Relaxed structures from a DFT study of SiMe4 adsorbed on Ge(100)-(2×1), with one Cl on each dimer atom

They can include metastable forms and reference structures, such as a clean host or a free molecule. Learned potentials proposed many of the starting structures, and made any amorphous part.

A slab (C4Cl8Ge56H28Si), relaxed in r2SCAN+rVV10 with the first 32 atoms held:
97
Lattice="11.3135 0 0 0 11.3135 0 0 0 32" pbc="T T F"
H 3.676 0.848 5.005
H 9.331 0.846 5
H 4.809 1.98 5.005
H 10.467 1.982 5
H 0.846 3.675 5
H 6.505 3.676 5.005
H 1.982 4.811 5
H 7.637 4.809 5.005
H 3.675 6.503 5
H 9.333 6.505 5.005
H 4.811 7.639 5
H 10.465 7.637 5.005
H 0.848 9.333 5.005
H 6.503 9.331 5
H 1.98 10.465 5.005
H 7.639 10.467 5
Ge 2.828 0 5.937
Ge 8.485 0 5.937
Ge 0 2.828 5.937
Ge 5.657 2.828 5.937
Ge 2.828 5.657 5.937
Ge 8.485 5.657 5.937
Ge 0 8.485 5.937
Ge 5.657 8.485 5.937
Ge 1.414 1.414 7.351
Ge 7.071 1.414 7.351
Ge 4.243 4.243 7.351
Ge 9.899 4.243 7.351
Ge 1.414 7.071 7.351
Ge 7.071 7.071 7.351
Ge 4.243 9.899 7.351
Ge 9.899 9.899 7.351
Ge 11.293 0.02 8.758
Ge 2.809 2.848 8.756
Ge 8.505 2.809 8.758
Ge 0.02 5.637 8.757
Ge 5.638 5.675 8.758
Ge 2.847 8.467 8.758
Ge 8.465 8.505 8.756
Ge 5.676 11.294 8.757
Ge 4.242 1.415 10.091
Ge 7.072 4.241 10.095
Ge 9.899 7.071 10.091
Ge 1.413 9.9 10.095
Ge 9.899 1.414 10.245
Ge 1.413 4.242 10.241
Ge 4.242 7.071 10.242
Ge 7.072 9.9 10.241
Ge 2.828 0.004 11.466
Ge 5.657 2.825 11.467
Ge 8.488 5.656 11.467
Ge 11.309 8.486 11.467
Ge 8.483 -0.001 11.699
Ge 0.001 2.829 11.698
Ge 2.828 5.655 11.694
Ge 5.658 8.485 11.694
Ge 1.478 1.354 13.013
Ge 7.006 1.474 13.013
Ge 4.304 4.176 13.005
Ge 9.838 4.307 13.012
Ge 7.136 7.008 13.005
Ge 1.347 7.131 13.003
Ge 9.958 9.834 13.014
Ge 4.182 9.966 13.002
Ge 2.304 9.009 14.242
Ge 5.131 0.52 14.269
Ge 3.351 2.309 14.269
Ge 7.962 3.351 14.26
Ge 6.179 5.134 14.252
Ge 10.792 6.181 14.269
Ge 9.003 7.961 14.27
Ge 0.522 10.79 14.258
Cl 8.477 2.836 16.284
Cl 2.842 2.855 16.285
Cl 0.022 5.669 16.286
Cl 5.657 5.662 16.268
Cl 2.825 8.49 16.264
Cl 8.459 8.469 16.288
Cl 0.02 11.293 16.288
Cl 5.644 11.291 16.287
H 2.923 5.997 17.872
H 5.153 8.26 18.033
H 3.956 4.904 18.792
C 3.214 5.701 18.883
H 6.192 7.166 18.946
C 5.381 7.894 19.037
H 2.215 8.835 19.096
H 2.331 5.276 19.368
H 5.762 8.739 19.617
Si 3.88 7.146 19.877
C 2.546 8.448 20.062
H 1.669 8.041 20.571
H 2.905 9.297 20.65
H 5.16 5.768 21.505
C 4.38 6.531 21.574
H 3.532 6.09 22.103
H 4.768 7.344 22.193

A slab (C4Cl8Ge56H28Si), relaxed in r2SCAN+rVV10 with the first 32 atoms held:
97
Lattice="11.3135 0 0 0 11.3135 0 0 0 32" pbc="T T F"
H 3.676 0.848 5.005
H 9.331 0.846 5
H 4.809 1.98 5.005
H 10.467 1.982 5
H 0.846 3.675 5
H 6.505 3.676 5.005
H 1.982 4.811 5
H 7.637 4.809 5.005
H 3.675 6.503 5
H 9.333 6.505 5.005
H 4.811 7.639 5
H 10.465 7.637 5.005
H 0.848 9.333 5.005
H 6.503 9.331 5
H 1.98 10.465 5.005
H 7.639 10.467 5
Ge 2.828 0 5.937
Ge 8.485 0 5.937
Ge 0 2.828 5.937
Ge 5.657 2.828 5.937
Ge 2.828 5.657 5.937
Ge 8.485 5.657 5.937
Ge 0 8.485 5.937
Ge 5.657 8.485 5.937
Ge 1.414 1.414 7.351
Ge 7.071 1.414 7.351
Ge 4.243 4.243 7.351
Ge 9.899 4.243 7.351
Ge 1.414 7.071 7.351
Ge 7.071 7.071 7.351
Ge 4.243 9.899 7.351
Ge 9.899 9.899 7.351
Ge 11.294 0.019 8.758
Ge 2.809 2.847 8.758
Ge 8.505 2.809 8.757
Ge 0.019 5.637 8.756
Ge 5.638 5.676 8.758
Ge 2.847 8.466 8.756
Ge 8.466 8.505 8.758
Ge 5.676 11.294 8.757
Ge 4.243 1.412 10.093
Ge 7.073 4.242 10.093
Ge 9.901 7.071 10.092
Ge 1.414 9.899 10.093
Ge 9.898 1.414 10.243
Ge 1.412 4.242 10.242
Ge 4.242 7.072 10.242
Ge 7.071 9.901 10.243
Ge 5.658 2.826 11.465
Ge 8.49 5.655 11.466
Ge -0.001 8.486 11.468
Ge 2.83 11.31 11.468
Ge 8.484 0.001 11.7
Ge 11.311 2.828 11.697
Ge 2.825 5.659 11.693
Ge 5.656 8.488 11.695
Ge 1.474 1.348 13.003
Ge 7.006 1.478 13.014
Ge 4.301 4.179 12.998
Ge 9.836 4.305 13.016
Ge 7.137 7.011 12.999
Ge 1.349 7.134 13.009
Ge 9.961 9.835 13.011
Ge 4.18 9.961 13.016
Ge 6.174 5.141 14.242
Ge 5.13 0.527 14.267
Ge 3.345 2.308 14.251
Ge 7.955 3.356 14.265
Ge 10.793 6.179 14.268
Ge 9.006 7.96 14.264
Ge 2.306 9.004 14.267
Ge 0.523 10.79 14.263
Cl 5.633 0.033 16.298
Cl 11.312 0.006 16.281
Cl 2.818 2.844 16.263
Cl 8.447 2.86 16.299
Cl 0.024 5.669 16.284
Cl 5.647 5.691 16.255
Cl 2.822 8.473 16.287
Cl 8.474 8.481 16.282
H 3.045 5.545 17.802
H 5.39 3.433 18.206
H 1.962 4.532 18.756
C 2.723 5.315 18.82
H 5.807 6.448 19.049
H 4.282 2.419 19.128
C 4.983 3.254 19.204
H 2.24 6.209 19.223
H 5.809 2.934 19.845
Si 4.156 4.782 19.906
C 5.4 6.179 20.026
H 4.943 7.076 20.45
H 6.241 5.903 20.666
H 2.774 3.579 21.587
C 3.505 4.391 21.618
H 3.016 5.259 22.066
H 4.311 4.083 22.289

A slab (C4Cl8Ge56H28Si), relaxed in r2SCAN+rVV10 with the first 32 atoms held:
97
Lattice="11.3135 0 0 0 11.3135 0 0 0 32" pbc="T T F"
H 3.676 0.848 5.005
H 9.331 0.846 5
H 4.809 1.98 5.005
H 10.467 1.982 5
H 0.846 3.675 5
H 6.505 3.676 5.005
H 1.982 4.811 5
H 7.637 4.809 5.005
H 3.675 6.503 5
H 9.333 6.505 5.005
H 4.811 7.639 5
H 10.465 7.637 5.005
H 0.848 9.333 5.005
H 6.503 9.331 5
H 1.98 10.465 5.005
H 7.639 10.467 5
Ge 2.828 0 5.937
Ge 8.485 0 5.937
Ge 0 2.828 5.937
Ge 5.657 2.828 5.937
Ge 2.828 5.657 5.937
Ge 8.485 5.657 5.937
Ge 0 8.485 5.937
Ge 5.657 8.485 5.937
Ge 1.414 1.414 7.351
Ge 7.071 1.414 7.351
Ge 4.243 4.243 7.351
Ge 9.899 4.243 7.351
Ge 1.414 7.071 7.351
Ge 7.071 7.071 7.351
Ge 4.243 9.899 7.351
Ge 9.899 9.899 7.351
Ge 11.294 0.019 8.756
Ge 2.81 2.847 8.757
Ge 8.504 2.809 8.758
Ge 0.02 5.637 8.758
Ge 5.638 5.676 8.757
Ge 2.848 8.465 8.757
Ge 8.466 8.504 8.757
Ge 5.677 11.294 8.758
Ge 4.244 1.414 10.094
Ge 7.07 4.242 10.094
Ge 9.899 7.071 10.093
Ge 1.415 9.901 10.091
Ge 9.899 1.412 10.242
Ge 1.416 4.241 10.241
Ge 4.245 7.07 10.242
Ge 7.072 9.898 10.243
Ge 5.657 2.828 11.469
Ge 8.484 5.657 11.466
Ge 0 8.488 11.464
Ge 2.83 11.312 11.467
Ge 0.003 2.824 11.694
Ge 2.832 5.654 11.694
Ge 5.658 8.483 11.698
Ge 8.486 11.311 11.697
Ge 1.479 1.348 13.009
Ge 7.009 1.474 13.009
Ge 4.307 4.179 13.013
Ge 9.836 4.3 13.001
Ge 7.135 7.005 13.013
Ge 1.354 7.134 12.998
Ge 9.962 9.834 13.012
Ge 4.18 9.96 13.01
Ge 10.796 6.175 14.242
Ge 5.136 0.52 14.263
Ge 3.351 2.305 14.265
Ge 7.966 3.348 14.26
Ge 6.184 5.13 14.267
Ge 9.013 7.955 14.263
Ge 2.306 9.003 14.261
Ge 0.524 10.788 14.263
Cl 0.01 0.008 16.279
Cl 2.825 2.828 16.284
Cl 8.5 2.84 16.279
Cl 0.026 5.65 16.258
Cl 5.679 5.637 16.295
Cl 2.825 8.473 16.28
Cl 8.514 8.45 16.296
Cl 5.662 11.31 16.282
H 11.276 2.984 17.705
H 9.223 5.307 18.354
H 10.342 1.876 18.707
C 11.134 2.629 18.728
H 0.742 2.127 19.034
H 0.975 5.715 18.963
H 8.289 4.164 19.315
C 9.124 4.869 19.349
Si 10.704 4.026 19.901
C 0.795 5.266 19.943
H 8.849 5.672 20.039
H 1.727 4.793 20.264
H 0.581 6.079 20.641
H 9.649 2.587 21.633
C 10.46 3.319 21.618
H 0.051 2.818 21.972
H 10.212 4.101 22.339
